Relaxed surfaces of CrFeP2O8 (C2/m)

Miller indices refer to the conventional cell with roughly a = 7.8 Å, b = 5.2 Å, c = 6.2 Å, beta = 90.2°. A slab's termination, or an adsorbate's site, needn't be the most stable one. Unless it was free, the lattice is the bulk crystal's, which may come from another functional.

A (11-2) slab with OH added as an adsorbate (Cr8Fe8HO65P16, net moment 0.8 μB), relaxed in r2SCAN+U with the first 24 atoms held:
98
Lattice="9.3794 0 0 -1.0109 10.7195 0 0 0 25.1483" pbc="T T F"
O 1.993 10.555 6.528
O 6.678 10.558 6.522
O 1.325 1.847 6.648
O 6.014 1.851 6.649
O 1.669 4.729 6.918
O 6.356 4.733 6.919
O 2.541 7.158 7.015
O 7.227 7.162 7.015
P 2.556 1.151 7.255
P 7.245 1.153 7.253
O 3.602 2.251 7.318
O 8.29 2.253 7.318
Cr 0.42 3.335 7.48
Cr 5.107 3.339 7.481
Fe 1.976 8.911 7.548
Fe 6.662 8.916 7.547
P 2.404 5.784 7.743
P 7.092 5.788 7.743
O 3.827 5.207 8.084
O 8.515 5.212 8.084
O 0.233 8.605 8.225
O 4.92 8.604 8.226
O 2.135 0.633 8.628
O 6.827 0.628 8.625
O 1.661 6.09 9.043
O 6.346 6.091 9.043
O 2.817 9.259 9.321
O 7.512 9.26 9.321
O 0.695 3.439 9.461
O 5.376 3.438 9.465
P -0.387 8.793 9.623
P 4.298 8.795 9.62
O 4.46 1.171 9.845
O 9.149 1.174 9.839
Fe 4.752 5.442 9.86
Fe 0.067 5.46 9.868
Cr 2.884 0.18 10.276
Cr 7.574 0.182 10.274
O -0.422 7.443 10.401
O 4.259 7.441 10.39
P 0.541 2.263 10.525
P 5.228 2.262 10.534
O 0.285 9.793 10.514
O 4.961 9.797 10.517
O 3.228 4.768 10.86
O 7.923 4.762 10.857
O 1.979 1.816 10.958
O 6.67 1.822 10.955
O 1.11 5.725 11.695
O 5.801 5.709 11.685
O -0.141 2.76 11.784
O 4.541 2.755 11.791
P 7.235 5.248 12.112
P 2.542 5.258 12.117
O 6.435 8.411 12.097
O 8.185 0.046 12.24
O 1.763 8.409 12.167
O 3.487 0.044 12.269
Cr 4.891 7.335 12.379
Cr 0.187 7.36 12.441
Fe 3.013 2.049 12.788
Fe 7.737 2.036 12.783
O 3.322 6.366 12.792
O 8.011 6.366 12.785
P 7.193 9.392 12.998
P 2.439 9.428 13.073
O 2.408 4.095 13.182
O 7.101 4.097 13.183
O -0.746 8.907 13.177
O 3.933 8.94 13.312
O 6.129 1.437 13.597
O 1.421 1.461 13.628
O 0.938 6.801 14.018
O 5.662 6.848 13.985
O 6.536 9.588 14.374
O 1.863 9.627 14.453
O 3.957 2.299 14.564
O 8.639 2.355 14.568
P 5.387 1.734 14.901
P 0.68 1.759 14.936
Fe 4.811 9.327 15.085
Cr 2.696 4.174 15.161
Cr 7.398 4.159 15.167
O 4.214 5.248 15.295
O -0.481 5.233 15.371
P 0.556 6.349 15.434
P 5.253 6.351 15.376
O 5.263 0.363 15.628
O 0.529 0.44 15.7
O 1.428 2.837 15.73
O 6.117 2.795 15.722
Fe 0.567 9.508 15.896
O 1.813 5.642 15.985
O 6.485 5.663 15.978
O 4.802 7.668 16.083
O 0.155 7.611 16.201
O 1.547 9.856 17.371
H 2.75 0.055 17.59

A (11-2) slab with O added as an adsorbate (Cr8Fe8O65P16), relaxed in r2SCAN+U with the first 24 atoms held:
97
Lattice="9.3794 0 0 -1.0109 10.7195 0 0 0 25.1483" pbc="T T F"
O 1.993 10.555 6.528
O 6.678 10.558 6.522
O 1.325 1.847 6.648
O 6.014 1.851 6.649
O 1.669 4.729 6.918
O 6.356 4.733 6.919
O 2.541 7.158 7.015
O 7.227 7.162 7.015
P 2.556 1.151 7.255
P 7.245 1.153 7.253
O 3.602 2.251 7.318
O 8.29 2.253 7.318
Cr 0.42 3.335 7.48
Cr 5.107 3.339 7.481
Fe 1.976 8.911 7.548
Fe 6.662 8.916 7.547
P 2.404 5.784 7.743
P 7.092 5.788 7.743
O 3.827 5.207 8.084
O 8.515 5.212 8.084
O 0.233 8.605 8.225
O 4.92 8.604 8.226
O 2.135 0.633 8.628
O 6.827 0.628 8.625
O 1.659 6.091 9.043
O 6.347 6.089 9.048
O 2.827 9.249 9.329
O 7.508 9.261 9.316
O 0.691 3.448 9.453
O 5.394 3.442 9.453
P -0.39 8.795 9.618
P 4.311 8.788 9.629
O 4.466 1.173 9.83
O 9.153 1.18 9.826
Fe 0.064 5.455 9.868
Fe 4.761 5.455 9.883
Cr 2.888 0.182 10.265
Cr 7.587 0.176 10.265
O -0.435 7.442 10.388
O 4.294 7.439 10.417
P 0.543 2.27 10.513
P 5.24 2.264 10.513
O 0.269 9.802 10.513
O 4.982 9.791 10.52
O 1.987 1.832 10.931
O 6.681 1.815 10.939
O 3.235 4.781 10.861
O 7.912 4.8 10.87
O 1.105 5.702 11.705
O -0.135 2.764 11.773
O 4.56 2.77 11.767
O 5.796 5.699 11.806
P 2.548 5.26 12.125
O 1.782 8.45 12.097
O 3.496 0.094 12.226
O 8.234 0.065 12.243
P 7.253 5.25 12.156
O 6.488 8.432 12.198
Cr 0.193 7.342 12.383
Cr 4.88 7.364 12.45
Fe 7.728 2.028 12.749
Fe 3.026 2.069 12.737
O 3.309 6.345 12.831
O 8.006 6.335 12.875
P 2.461 9.453 12.986
P 7.172 9.456 13.064
O 7.153 4.031 13.173
O 2.396 4.063 13.161
O 3.945 9.025 13.235
O -0.733 8.963 13.346
O 1.451 1.404 13.578
O 6.112 1.435 13.566
O 0.957 6.969 14.041
O 5.419 7.186 14.302
O 1.864 9.646 14.387
O 6.562 9.712 14.439
O 3.961 2.357 14.524
O 8.676 2.247 14.563
P 0.73 1.66 14.898
P 5.383 1.762 14.872
Cr 7.558 4.021 15.108
Cr 2.749 4.064 15.119
Fe 0.173 9.21 15.115
Fe 4.77 9.407 15.052
O 4.344 5.048 15.156
O -0.321 5.145 15.293
P 5.314 6.163 15.432
P 0.65 6.31 15.393
O 0.607 0.283 15.606
O 5.192 0.426 15.613
O 1.46 2.722 15.723
O 6.168 2.79 15.681
O 6.642 5.54 15.813
O 1.944 5.651 15.905
O 0.175 7.577 16.19
O 4.21 8.248 16.398
O 4.975 7.08 16.72

A (11-2) slab with O added as an adsorbate (Cr8Fe8O65P16, net moment 0.3 μB), relaxed in r2SCAN+U with the first 24 atoms held:
97
Lattice="9.3794 0 0 -1.0109 10.7195 0 0 0 25.1483" pbc="T T F"
O 1.993 10.555 6.528
O 6.678 10.558 6.522
O 1.325 1.847 6.648
O 6.014 1.851 6.649
O 1.669 4.729 6.918
O 6.356 4.733 6.919
O 2.541 7.158 7.015
O 7.227 7.162 7.015
P 2.556 1.151 7.255
P 7.245 1.153 7.253
O 3.602 2.251 7.318
O 8.29 2.253 7.318
Cr 0.42 3.335 7.48
Cr 5.107 3.339 7.481
Fe 1.976 8.911 7.548
Fe 6.662 8.916 7.547
P 2.404 5.784 7.743
P 7.092 5.788 7.743
O 3.827 5.207 8.084
O 8.515 5.212 8.084
O 0.233 8.605 8.225
O 4.92 8.604 8.226
O 2.135 0.633 8.628
O 6.827 0.628 8.625
O 1.661 6.089 9.043
O 6.346 6.091 9.043
O 2.817 9.259 9.321
O 7.511 9.261 9.32
O 0.695 3.439 9.461
O 5.377 3.438 9.463
P -0.387 8.793 9.622
P 4.298 8.795 9.62
O 4.459 1.171 9.845
O 9.149 1.173 9.839
Fe 4.753 5.441 9.86
Fe 0.066 5.459 9.869
Cr 2.884 0.18 10.276
Cr 7.574 0.182 10.274
O -0.425 7.443 10.398
O 4.261 7.441 10.392
P 0.541 2.264 10.526
P 5.228 2.263 10.533
O 0.284 9.793 10.514
O 4.962 9.797 10.517
O 3.229 4.766 10.861
O 7.922 4.761 10.859
O 1.98 1.817 10.958
O 6.67 1.823 10.954
O 1.111 5.723 11.695
O 5.801 5.71 11.686
O -0.141 2.76 11.784
O 4.542 2.757 11.789
P 7.236 5.25 12.116
P 2.543 5.258 12.118
O 6.434 8.413 12.101
O 8.182 0.047 12.241
O 1.771 8.415 12.163
O 3.492 0.049 12.271
Cr 4.894 7.335 12.381
Cr 0.187 7.362 12.432
Fe 7.733 2.037 12.781
Fe 3.016 2.05 12.786
O 3.326 6.367 12.789
O 8.01 6.363 12.79
P 7.193 9.396 13.002
P 2.443 9.43 13.071
O 2.411 4.097 13.185
O 7.099 4.095 13.185
O -0.747 8.911 13.182
O 3.936 8.943 13.317
O 6.124 1.442 13.595
O 1.422 1.459 13.623
O 0.95 6.81 14.019
O 5.661 6.847 13.986
O 6.536 9.591 14.378
O 1.863 9.629 14.453
O 3.954 2.305 14.564
O 8.637 2.344 14.567
P 5.383 1.736 14.9
P 0.681 1.755 14.929
Fe 4.812 9.332 15.088
Cr 2.694 4.169 15.165
Cr 7.394 4.158 15.168
O 4.206 5.251 15.291
O -0.489 5.238 15.364
P 0.556 6.346 15.421
P 5.247 6.351 15.376
O 5.262 0.364 15.623
O 0.536 0.431 15.691
O 1.422 2.84 15.722
O 6.115 2.798 15.72
Fe 0.556 9.498 15.875
O 1.803 5.632 15.988
O 6.477 5.659 15.978
O 4.797 7.667 16.084
O 0.147 7.609 16.195
O 1.505 9.809 17.359

A (11-2) slab with O added as an adsorbate (Cr8Fe8O65P16, net moment 1.5 μB), relaxed in r2SCAN+U with the first 24 atoms held:
97
Lattice="9.3794 0 0 -1.0109 10.7195 0 0 0 25.1483" pbc="T T F"
O 1.993 10.555 6.528
O 6.678 10.558 6.522
O 1.325 1.847 6.648
O 6.014 1.851 6.649
O 1.669 4.729 6.918
O 6.356 4.733 6.919
O 2.541 7.158 7.015
O 7.227 7.162 7.015
P 2.556 1.151 7.255
P 7.245 1.153 7.253
O 3.602 2.251 7.318
O 8.29 2.253 7.318
Cr 0.42 3.335 7.48
Cr 5.107 3.339 7.481
Fe 1.976 8.911 7.548
Fe 6.662 8.916 7.547
P 2.404 5.784 7.743
P 7.092 5.788 7.743
O 3.827 5.207 8.084
O 8.515 5.212 8.084
O 0.233 8.605 8.225
O 4.92 8.604 8.226
O 2.135 0.633 8.628
O 6.827 0.628 8.625
O 1.661 6.09 9.043
O 6.346 6.092 9.042
O 2.817 9.26 9.321
O 7.511 9.261 9.32
O 0.694 3.438 9.459
O 5.376 3.438 9.463
P -0.388 8.792 9.622
P 4.298 8.796 9.619
O 4.457 1.17 9.843
O 9.148 1.171 9.838
Fe 4.752 5.445 9.86
Fe 0.066 5.46 9.869
Cr 2.882 0.179 10.278
Cr 7.575 0.178 10.274
O -0.426 7.442 10.398
O 4.262 7.442 10.391
P 0.539 2.264 10.523
P 5.225 2.262 10.53
O 0.281 9.792 10.517
O 4.962 9.796 10.518
O 3.23 4.768 10.861
O 7.921 4.764 10.857
O 1.977 1.817 10.957
O 6.668 1.82 10.951
O 1.114 5.724 11.695
O 5.803 5.718 11.682
O -0.147 2.762 11.779
O 4.541 2.755 11.788
P 2.546 5.263 12.117
P 7.236 5.254 12.114
O 6.45 8.418 12.11
O 8.189 0.049 12.249
O 1.776 8.421 12.161
O 3.492 0.054 12.273
Cr 4.899 7.341 12.379
Cr 0.192 7.362 12.433
Fe 3.015 2.048 12.784
Fe 7.718 2.042 12.767
O 3.331 6.373 12.784
O 8.012 6.358 12.795
P 7.195 9.402 13.018
P 2.442 9.433 13.074
O 2.416 4.103 13.187
O 7.085 4.091 13.175
O -0.744 8.918 13.236
O 3.939 8.949 13.319
O 6.118 1.436 13.596
O 1.409 1.475 13.613
O 0.966 6.81 14.021
O 5.664 6.847 13.984
O 6.53 9.598 14.391
O 1.863 9.63 14.456
O 3.949 2.302 14.564
O 8.625 2.378 14.551
P 5.376 1.729 14.9
P 0.665 1.779 14.915
Fe 4.8 9.328 15.092
Cr 7.395 4.137 15.153
Cr 2.701 4.164 15.163
O -0.477 5.196 15.314
O 4.203 5.257 15.288
P 0.552 6.318 15.407
P 5.256 6.348 15.373
O 5.255 0.361 15.627
O 0.498 0.463 15.677
O 6.107 2.796 15.717
O 1.415 2.855 15.711
Fe 0.388 9.448 15.723
O 1.796 5.609 15.987
O 6.483 5.642 15.965
O 4.809 7.661 16.088
O 0.108 7.561 16.189
O 1.172 9.774 17.378

A (11-2) slab with O2H added as an adsorbate (Cr8Fe8HO66P16, net moment 1 μB), relaxed in r2SCAN+U with the first 24 atoms held:
99
Lattice="9.3794 0 0 -1.0109 10.7195 0 0 0 25.1483" pbc="T T F"
O 1.993 10.555 6.528
O 6.678 10.558 6.522
O 1.325 1.847 6.648
O 6.014 1.851 6.649
O 1.669 4.729 6.918
O 6.356 4.733 6.919
O 2.541 7.158 7.015
O 7.227 7.162 7.015
P 2.556 1.151 7.255
P 7.245 1.153 7.253
O 3.602 2.251 7.318
O 8.29 2.253 7.318
Cr 0.42 3.335 7.48
Cr 5.107 3.339 7.481
Fe 1.976 8.911 7.548
Fe 6.662 8.916 7.547
P 2.404 5.784 7.743
P 7.092 5.788 7.743
O 3.827 5.207 8.084
O 8.515 5.212 8.084
O 0.233 8.605 8.225
O 4.92 8.604 8.226
O 2.135 0.633 8.628
O 6.827 0.628 8.625
O 1.659 6.092 9.042
O 6.344 6.09 9.045
O 2.823 9.256 9.321
O 7.506 9.264 9.316
O 0.696 3.44 9.451
O 5.397 3.443 9.455
P -0.392 8.8 9.618
P 4.303 8.788 9.623
O 4.467 1.179 9.828
O 9.148 1.174 9.845
Fe 4.756 5.448 9.879
Fe 0.065 5.462 9.868
Cr 2.896 0.179 10.266
Cr 7.577 0.171 10.277
O -0.439 7.447 10.387
O 4.271 7.434 10.397
P 0.549 2.268 10.514
P 5.243 2.266 10.515
O 0.268 9.807 10.511
O 4.969 9.787 10.522
O 1.992 1.826 10.936
O 6.681 1.815 10.945
O 3.221 4.772 10.857
O 7.917 4.797 10.855
O 1.097 5.709 11.704
O -0.121 2.772 11.775
O 4.566 2.774 11.771
O 5.794 5.697 11.765
P 2.536 5.255 12.12
P 7.25 5.255 12.135
O 1.782 8.465 12.083
O 3.552 0.092 12.216
O 6.457 8.444 12.192
O 8.191 0.067 12.298
Cr 0.186 7.364 12.386
Cr 4.862 7.351 12.41
Fe 7.75 2.037 12.75
Fe 3.03 2.077 12.733
O 3.306 6.331 12.829
O 8 6.342 12.856
P 2.457 9.458 12.992
P 7.102 9.448 13.115
O 7.147 4.041 13.155
O 2.4 4.07 13.172
O 3.899 8.96 13.342
O -0.794 8.964 13.399
O 1.471 1.427 13.589
O 6.135 1.449 13.59
O 0.984 6.986 14.022
O 5.427 7.099 14.199
O 1.772 9.718 14.333
O 8.701 2.304 14.55
O 3.986 2.394 14.545
O 6.447 9.659 14.478
P 0.746 1.715 14.903
P 5.417 1.848 14.861
Cr 7.6 4.078 15.082
Cr 2.777 4.154 15.142
Fe 0.137 9.277 15.143
Fe 4.78 8.916 15.218
O -0.263 5.155 15.267
O 4.378 5.098 15.379
P 0.663 6.357 15.381
P 5.374 6.237 15.504
O 0.587 0.351 15.626
O 5.258 0.48 15.635
O 1.491 2.773 15.717
O 6.206 2.845 15.683
O 6.724 5.594 15.783
O 1.962 5.731 15.919
H 4.417 0.269 16.222
O 0.148 7.611 16.163
O 5.089 7.384 16.48
O 3.222 8.986 16.539
O 2.55 10.038 16.875

A (11-2) slab with O2H added as an adsorbate (Cr8Fe8HO66P16, net moment 3 μB), relaxed in r2SCAN+U with the first 24 atoms held:
99
Lattice="9.3794 0 0 -1.0109 10.7195 0 0 0 25.1483" pbc="T T F"
O 1.993 10.555 6.528
O 6.678 10.558 6.522
O 1.325 1.847 6.648
O 6.014 1.851 6.649
O 1.669 4.729 6.918
O 6.356 4.733 6.919
O 2.541 7.158 7.015
O 7.227 7.162 7.015
P 2.556 1.151 7.255
P 7.245 1.153 7.253
O 3.602 2.251 7.318
O 8.29 2.253 7.318
Cr 0.42 3.335 7.48
Cr 5.107 3.339 7.481
Fe 1.976 8.911 7.548
Fe 6.662 8.916 7.547
P 2.404 5.784 7.743
P 7.092 5.788 7.743
O 3.827 5.207 8.084
O 8.515 5.212 8.084
O 0.233 8.605 8.225
O 4.92 8.604 8.226
O 2.135 0.633 8.628
O 6.827 0.628 8.625
O 1.656 6.091 9.04
O 6.348 6.09 9.046
O 2.823 9.254 9.326
O 7.506 9.266 9.314
O 0.69 3.443 9.457
O 5.391 3.436 9.46
P -0.394 8.797 9.616
P 4.306 8.787 9.626
O 4.46 1.173 9.839
O 9.143 1.177 9.826
Fe 0.06 5.46 9.868
Fe 4.76 5.454 9.881
Cr 2.891 0.17 10.272
Cr 7.577 0.175 10.272
O -0.441 7.444 10.382
O 4.276 7.436 10.401
P 0.531 2.267 10.513
P 5.233 2.264 10.523
O 0.269 9.799 10.513
O 4.973 9.789 10.521
O 1.976 1.82 10.935
O 3.225 4.77 10.852
O 7.92 4.771 10.864
O 6.668 1.812 10.962
O 1.105 5.721 11.688
O 5.801 5.69 11.745
O -0.141 2.755 11.779
O 4.552 2.768 11.78
P 7.249 5.248 12.136
P 2.539 5.262 12.111
O 1.781 8.473 12.134
O 8.22 0.087 12.246
O 6.492 8.451 12.186
O 3.528 0.094 12.255
Cr 4.89 7.345 12.424
Cr 0.194 7.364 12.374
Fe 2.987 2.078 12.706
Fe 7.722 2.035 12.765
O 3.316 6.33 12.825
O 8.012 6.335 12.838
P 2.507 9.447 13.025
P 7.164 9.471 13.067
O 7.124 4.047 13.18
O 2.364 4.069 13.15
O -0.721 8.985 13.32
O 3.955 8.962 13.288
O 1.439 1.42 13.595
O 6.1 1.412 13.635
O 0.961 6.96 14.024
O 5.568 6.978 14.163
O 1.883 9.683 14.428
O 6.592 9.728 14.445
O 3.926 2.392 14.521
O 8.654 2.281 14.564
P 0.704 1.701 14.904
P 5.343 1.848 14.866
Cr 2.701 4.135 15.116
Cr 7.491 4.106 15.135
Fe 0.137 9.275 15.089
O 4.309 5.04 15.244
Fe 4.975 8.885 15.162
O -0.386 5.205 15.294
P 0.605 6.355 15.382
P 5.258 6.206 15.479
O 0.593 0.331 15.628
H 4.108 0.278 15.676
O 5.055 0.493 15.702
O 1.434 2.761 15.729
O 6.14 2.801 15.724
O 6.566 5.547 15.945
O 1.88 5.691 15.931
O 0.125 7.635 16.15
O 4.764 7.329 16.393
O 1.735 9.834 17.468
O 2.566 9.005 17.745

A (11-2) slab with O2H added as an adsorbate (Cr8Fe8HO66P16, net moment 1 μB), relaxed in r2SCAN+U with the first 24 atoms held:
99
Lattice="9.3794 0 0 -1.0109 10.7195 0 0 0 25.1483" pbc="T T F"
O 1.993 10.555 6.528
O 6.678 10.558 6.522
O 1.325 1.847 6.648
O 6.014 1.851 6.649
O 1.669 4.729 6.918
O 6.356 4.733 6.919
O 2.541 7.158 7.015
O 7.227 7.162 7.015
P 2.556 1.151 7.255
P 7.245 1.153 7.253
O 3.602 2.251 7.318
O 8.29 2.253 7.318
Cr 0.42 3.335 7.48
Cr 5.107 3.339 7.481
Fe 1.976 8.911 7.548
Fe 6.662 8.916 7.547
P 2.404 5.784 7.743
P 7.092 5.788 7.743
O 3.827 5.207 8.084
O 8.515 5.212 8.084
O 0.233 8.605 8.225
O 4.92 8.604 8.226
O 2.135 0.633 8.628
O 6.827 0.628 8.625
O 1.659 6.089 9.042
O 6.345 6.091 9.042
O 2.82 9.264 9.32
O 7.509 9.263 9.316
O 0.693 3.438 9.458
O 5.383 3.436 9.462
P -0.391 8.792 9.619
P 4.299 8.792 9.619
O 4.458 1.172 9.841
O 9.147 1.174 9.842
Fe 4.753 5.445 9.87
Fe 0.065 5.451 9.87
Cr 2.882 0.182 10.274
Cr 7.578 0.176 10.276
O -0.432 7.439 10.386
O 4.261 7.437 10.383
P 0.539 2.267 10.525
P 5.228 2.263 10.527
O 0.271 9.793 10.52
O 4.967 9.787 10.524
O 3.229 4.758 10.863
O 7.918 4.765 10.858
O 1.979 1.821 10.956
O 6.669 1.814 10.954
O 1.112 5.709 11.693
O 5.802 5.71 11.696
O -0.143 2.767 11.781
O 4.551 2.761 11.787
P 2.551 5.263 12.121
P 7.24 5.255 12.12
O 1.803 8.445 12.117
O 6.516 8.452 12.146
O 3.518 0.085 12.254
O 8.228 0.082 12.275
Cr 0.204 7.345 12.391
Cr 4.903 7.348 12.371
Fe 3.02 2.079 12.778
Fe 7.709 2.064 12.761
O 8.012 6.337 12.82
O 3.332 6.351 12.802
P 2.465 9.449 13.015
P 7.187 9.447 13.052
O 2.403 4.092 13.192
O 7.072 4.07 13.17
O 3.945 8.976 13.319
O -0.724 8.98 13.38
O 6.122 1.416 13.604
O 1.418 1.457 13.606
O 0.977 6.87 14.023
O 5.623 6.923 14.041
O 1.841 9.647 14.4
O 6.532 9.647 14.431
O 3.951 2.291 14.565
O 8.626 2.352 14.554
P 5.373 1.712 14.902
P 0.667 1.761 14.901
Cr 7.377 4.129 15.139
Fe 4.799 9.297 15.083
Cr 2.668 4.197 15.17
Fe 0.156 9.35 15.212
O -0.476 5.18 15.267
O 4.182 5.278 15.366
P 0.51 6.331 15.372
P 5.248 6.361 15.41
O 5.24 0.335 15.631
O 0.496 0.398 15.625
O 1.414 2.806 15.732
O 6.107 2.763 15.735
O 6.487 5.646 15.972
O 1.751 5.673 16.018
O -0.02 7.601 16.098
O 4.829 7.672 16.173
O 2.432 8.978 17.058
O 1.306 9.658 17.146
H 2.747 8.878 17.978

A (11-2) slab with O2H added as an adsorbate (Cr8Fe8HO66P16, net moment 1 μB), relaxed in r2SCAN+U with the first 24 atoms held:
99
Lattice="9.3794 0 0 -1.0109 10.7195 0 0 0 25.1483" pbc="T T F"
O 1.993 10.555 6.528
O 6.678 10.558 6.522
O 1.325 1.847 6.648
O 6.014 1.851 6.649
O 1.669 4.729 6.918
O 6.356 4.733 6.919
O 2.541 7.158 7.015
O 7.227 7.162 7.015
P 2.556 1.151 7.255
P 7.245 1.153 7.253
O 3.602 2.251 7.318
O 8.29 2.253 7.318
Cr 0.42 3.335 7.48
Cr 5.107 3.339 7.481
Fe 1.976 8.911 7.548
Fe 6.662 8.916 7.547
P 2.404 5.784 7.743
P 7.092 5.788 7.743
O 3.827 5.207 8.084
O 8.515 5.212 8.084
O 0.233 8.605 8.225
O 4.92 8.604 8.226
O 2.135 0.633 8.628
O 6.827 0.628 8.625
O 1.659 6.089 9.042
O 6.345 6.091 9.042
O 2.819 9.264 9.32
O 7.509 9.263 9.316
O 0.693 3.438 9.458
O 5.384 3.436 9.462
P -0.391 8.792 9.619
P 4.299 8.793 9.619
O 4.457 1.172 9.843
O 9.148 1.174 9.841
Fe 4.754 5.444 9.869
Fe 0.065 5.451 9.87
Cr 2.881 0.183 10.275
Cr 7.579 0.175 10.275
O -0.432 7.439 10.387
O 4.261 7.437 10.383
P 0.539 2.267 10.525
P 5.229 2.263 10.527
O 0.272 9.793 10.52
O 4.967 9.787 10.523
O 3.229 4.757 10.862
O 7.917 4.765 10.859
O 1.979 1.822 10.956
O 6.669 1.813 10.954
O 1.112 5.706 11.693
O 5.801 5.71 11.697
O -0.144 2.767 11.781
O 4.553 2.76 11.788
P 2.552 5.263 12.12
P 7.239 5.255 12.121
O 1.8 8.445 12.123
O 6.517 8.453 12.143
O 3.514 0.085 12.258
O 8.231 0.082 12.273
Cr 0.202 7.343 12.393
Cr 4.903 7.351 12.368
Fe 3.023 2.078 12.78
Fe 7.709 2.063 12.761
O 8.011 6.336 12.822
O 3.331 6.353 12.799
P 2.463 9.449 13.02
P 7.191 9.447 13.049
O 2.406 4.092 13.192
O 7.07 4.07 13.171
O 3.945 8.978 13.315
O -0.722 8.977 13.377
O 6.125 1.411 13.606
O 1.418 1.459 13.605
O 0.973 6.861 14.023
O 5.62 6.935 14.042
O 1.847 9.643 14.409
O 6.537 9.65 14.429
O 3.953 2.283 14.567
O 8.627 2.357 14.552
P 5.377 1.707 14.904
P 0.667 1.764 14.899
Cr 7.376 4.133 15.139
Fe 4.805 9.289 15.077
Cr 2.669 4.197 15.17
Fe 0.158 9.351 15.215
O -0.479 5.184 15.287
O 4.185 5.276 15.355
P 0.515 6.33 15.378
P 5.245 6.364 15.408
O 5.247 0.33 15.635
O 0.494 0.402 15.622
O 1.416 2.807 15.731
O 6.109 2.761 15.735
O 1.756 5.67 16.018
O 6.484 5.65 15.969
O -0.003 7.607 16.103
O 4.823 7.672 16.173
O 1.257 9.747 17.148
O 2.393 9.075 17.162
H 2.757 9.228 18.055

A (11-2) slab with O2H added as an adsorbate (Cr8Fe8HO66P16, net moment 3 μB), relaxed in r2SCAN+U with the first 24 atoms held:
99
Lattice="9.3794 0 0 -1.0109 10.7195 0 0 0 25.1483" pbc="T T F"
O 1.993 10.555 6.528
O 6.678 10.558 6.522
O 1.325 1.847 6.648
O 6.014 1.851 6.649
O 1.669 4.729 6.918
O 6.356 4.733 6.919
O 2.541 7.158 7.015
O 7.227 7.162 7.015
P 2.556 1.151 7.255
P 7.245 1.153 7.253
O 3.602 2.251 7.318
O 8.29 2.253 7.318
Cr 0.42 3.335 7.48
Cr 5.107 3.339 7.481
Fe 1.976 8.911 7.548
Fe 6.662 8.916 7.547
P 2.404 5.784 7.743
P 7.092 5.788 7.743
O 3.827 5.207 8.084
O 8.515 5.212 8.084
O 0.233 8.605 8.225
O 4.92 8.604 8.226
O 2.135 0.633 8.628
O 6.827 0.628 8.625
O 1.659 6.091 9.04
O 6.345 6.091 9.042
O 2.82 9.267 9.321
O 7.507 9.263 9.315
O 0.687 3.44 9.454
O 5.388 3.432 9.461
P -0.393 8.79 9.62
P 4.299 8.795 9.618
O 4.455 1.168 9.847
O 9.147 1.172 9.838
Fe 4.753 5.448 9.868
Fe 0.063 5.454 9.869
Cr 2.874 0.185 10.276
Cr 7.583 0.171 10.278
O -0.438 7.44 10.389
O 4.262 7.439 10.379
P 0.533 2.27 10.522
P 5.23 2.261 10.525
O 0.266 9.794 10.52
O 4.973 9.781 10.529
O 1.975 1.83 10.949
O 3.231 4.752 10.854
O 7.912 4.77 10.86
O 6.668 1.805 10.957
O 1.115 5.711 11.672
O 5.802 5.728 11.693
O -0.158 2.771 11.772
O 4.56 2.762 11.788
P 2.556 5.272 12.108
P 7.232 5.257 12.122
O 1.78 8.441 12.12
O 6.554 8.465 12.167
O 3.485 0.084 12.264
O 8.253 0.09 12.3
Cr 0.197 7.333 12.407
Cr 4.915 7.369 12.361
Fe 3.025 2.092 12.771
Fe 7.689 2.068 12.756
O 8.009 6.325 12.836
O 3.342 6.366 12.771
P 2.437 9.444 13.018
P 7.212 9.459 13.091
O 2.412 4.104 13.183
O 7.044 4.074 13.168
O 3.924 8.989 13.31
O -0.709 8.979 13.462
O 6.117 1.391 13.624
O 1.408 1.501 13.572
O 1.005 6.761 13.985
O 5.616 6.961 14.043
O 1.836 9.621 14.422
O 6.514 9.661 14.447
O 8.615 2.43 14.523
O 3.945 2.283 14.569
P 5.367 1.707 14.916
P 0.638 1.794 14.855
Cr 7.365 4.155 15.141
Fe 4.791 9.283 15.067
Cr 2.666 4.184 15.164
O 4.175 5.273 15.307
Fe 0.173 9.404 15.261
O 8.872 5.223 15.35
P 0.54 6.325 15.364
P 5.219 6.372 15.398
O 0.382 0.413 15.501
O 5.219 0.333 15.664
O 1.402 2.797 15.721
O 6.104 2.764 15.738
O 1.761 5.648 16.021
O 6.452 5.663 15.974
O 0.08 7.651 16.037
O 4.768 7.673 16.159
O 1.079 10.033 16.821
O 2.196 9.361 17.087
H 2.806 10.07 17.386
